Relaxed structures: In0.0625Al0.375Ga0.5625Sb/In0.3125Ga0.6875Sb on InAs(001)

Each layer is strained to the substrate's lattice, and an alloy is one quasirandom cell.

A superlattice of the two layers (Al9Ga28In11Sb48), relaxed in r2SCAN:
96
Lattice="8.6069 0 0 0 8.6069 0 0 0 37.834" pbc="T T T"
Ga 0.03 4.328 0.817
Ga 4.281 4.319 0.83
In 0.022 8.585 0.759
Ga 4.273 8.585 0.818
Sb 6.46 4.305 2.328
Sb 6.377 0.001 2.388
Sb 2.154 4.329 2.386
Sb 2.223 8.581 2.446
Al 2.166 2.164 3.929
Al 6.442 2.167 3.908
Al 6.446 6.443 3.905
Ga 2.175 6.438 3.96
Sb 4.309 2.163 5.485
Sb 8.602 2.151 5.453
Sb 4.313 6.445 5.487
Sb 0.002 6.456 5.452
Al 0.001 4.306 7.003
Ga 4.303 4.305 7.012
Al 0.002 8.604 7.005
Ga 4.303 8.605 7.012
Sb 2.169 4.303 8.541
Sb 6.44 4.308 8.535
Sb 6.45 8.595 8.549
Sb 2.16 0.001 8.557
Ga 2.175 2.162 10.082
Al 6.439 2.157 10.077
Ga 2.172 6.446 10.08
Ga 6.435 6.442 10.077
Sb 4.3 2.147 11.642
Sb 0.008 2.22 11.575
Sb 8.605 6.393 11.57
Sb 4.305 6.46 11.636
In 8.601 0.002 13.241
Ga 0 4.308 13.158
Ga 4.303 4.305 13.157
Ga 4.301 8.606 13.178
Sb 2.156 4.301 14.685
Sb 6.451 4.304 14.697
Sb 2.269 0.004 14.828
Sb 6.329 0.005 14.842
Al 2.195 2.197 16.312
Al 6.407 2.2 16.322
Ga 2.195 6.411 16.26
Al 6.41 6.412 16.312
Sb 0.032 6.451 17.736
Sb 0.004 2.156 17.778
Sb 4.293 2.277 17.928
Sb 4.265 6.346 17.882
In 0.035 4.323 19.506
In 0.045 8.587 19.497
In 4.262 8.596 19.51
Ga 4.259 4.332 19.569
Sb 6.379 4.387 21.104
Sb 2.217 4.301 21.236
Sb 6.461 8.517 21.172
Sb 2.15 0.009 21.307
Ga 6.442 6.434 22.735
Ga 2.168 2.172 22.813
In 6.452 2.167 22.762
Ga 2.161 6.44 22.791
Sb 8.579 6.439 24.287
Sb 4.328 6.451 24.303
Sb 0.077 2.159 24.407
Sb 4.237 2.15 24.421
Ga 4.311 4.338 25.877
Ga 8.597 4.337 25.879
Ga 4.311 8.567 25.876
Ga 8.597 8.566 25.877
Sb 6.452 4.306 27.426
Sb 2.152 4.391 27.363
Sb 2.162 8.506 27.376
Sb 6.441 8.606 27.442
In 2.165 2.153 28.996
Ga 6.431 2.165 28.984
Ga 2.172 6.438 28.97
Ga 6.438 6.444 28.977
Sb 4.29 6.393 30.528
Sb 0.015 6.455 30.453
Sb 8.506 2.143 30.578
Sb 4.393 2.231 30.649
In 0.01 4.344 32.247
Ga 4.303 4.354 32.193
In 0.01 8.557 32.26
In 4.301 8.574 32.256
Sb 6.343 4.42 33.826
Sb 2.271 4.309 33.876
Sb 2.159 0.008 34.022
Sb 6.456 8.49 33.975
Ga 2.204 2.203 35.487
In 6.42 2.199 35.479
Ga 2.191 6.416 35.48
Ga 6.409 6.404 35.531
Sb 0.098 2.27 37.04
Sb 0.01 6.338 36.965
Sb 4.286 6.445 37.098
Sb 4.221 2.155 37.169
